Relaxed structures from a DFT study of the aqueous cleavage of the Si-P bond of SiH2(OH)-PH2 (a cluster model of phosphorus-doped silicon) by F⁻; 3 further explicit waters

They can include metastable forms and fragments. Learned potentials proposed many of the starting structures.

The reactants' complex (1 F, 11 H, 4 O, 1 P and 1 Si atoms, charge -1, singlet), relaxed in B3LYP-D4 in a continuum of water:
18
pbc="F F F"
O -1.405 0.535 1.615
Si -1.353 1.52 0.301
P -2.004 0.401 -1.566
F 0.252 -1.359 1.654
O 0.176 -2.225 -0.812
O 2.527 -0.738 -1.308
O 2.404 0.089 1.387
H -0.757 -0.246 1.647
H 0.025 2.012 0.027
H -2.235 2.675 0.598
H -3.401 0.546 -1.355
H -1.876 1.521 -2.432
H 0.178 -1.931 0.14
H -0.524 -1.69 -1.225
H 1.719 -1.297 -1.259
H 2.586 -0.37 -0.399
H 1.579 -0.453 1.536
H 2.111 1.01 1.451

The products' complex (1 F, 11 H, 4 O, 1 P and 1 Si atoms, charge -1, singlet), relaxed in B3LYP-D4 in a continuum of water:
18
pbc="F F F"
O 1.263 -0.251 0.723
Si 2.352 -0.933 -0.202
P -1.165 -0.54 -1.996
F 2.562 -0.097 -1.608
O -0.892 -1.353 1.743
O 0.238 2.149 0.391
O -1.952 1.252 1.927
H -1.925 0.096 -0.981
H 1.995 -2.302 -0.664
H 3.726 -0.95 0.374
H -0.377 0.604 -2.283
H -2.113 -0.286 -3.024
H -1.344 -1.829 1.031
H -0.055 -0.985 1.319
H -0.048 2.2 -0.534
H 0.669 1.243 0.475
H -1.246 1.678 1.391
H -1.687 0.305 1.918

An intermediate (1 F, 11 H, 4 O, 1 P and 1 Si atoms, charge -1, singlet), relaxed in B3LYP-D4 in a continuum of water:
18
pbc="F F F"
O 0.393 -1.67 1.414
Si -0.966 -1.039 0.426
P 0.221 -1.128 -1.535
F -2.311 -0.225 -0.537
O 2.29 0.242 1.27
O 1.123 2.525 0.064
O -1.427 2.229 -1.159
H 0.711 -2.548 1.154
H -0.944 0.195 1.253
H -1.917 -2.135 0.758
H 0.868 -2.375 -1.315
H -0.8 -1.658 -2.368
H 2.528 0.493 2.175
H 1.634 -0.501 1.373
H 0.25 2.325 -0.334
H 1.45 1.685 0.455
H -1.295 2.245 -2.119
H -1.809 1.339 -0.974

An intermediate (1 F, 11 H, 4 O, 1 P and 1 Si atoms, charge -1, singlet), relaxed in B3LYP-D4 in a continuum of water:
18
pbc="F F F"
O 0.651 -1.004 -1.583
Si 2.068 -0.214 -1.511
P -1.816 0.812 -1.152
F 2.35 0.273 0.027
O -1.793 1.242 2.08
O 0.532 -0.235 2.316
O -0.003 -2.531 0.778
H -1.71 2.182 2.304
H 2.071 1.031 -2.305
H 3.164 -1.138 -1.846
H -2.943 0.292 -1.853
H -1.651 1.933 -2.017
H -1.932 1.228 1.093
H -0.216 -0.418 -1.534
H 1.16 0.125 1.668
H -0.269 0.339 2.241
H 0.14 -1.775 1.391
H 0.198 -2.144 -0.097

A reactant or product on its own (5 H, 1 O, 1 P and 1 Si atoms, singlet), relaxed in B3LYP-D4 in a continuum of water:
8
pbc="F F F"
O -0.619 0.122 1.534
Si -0.725 0.323 -0.113
P 1.17 -0.097 -1.269
H -0.34 -0.743 1.875
H -1.784 -0.552 -0.681
H -1.094 1.745 -0.291
H 2.025 0.583 -0.359
H 1.367 -1.383 -0.695
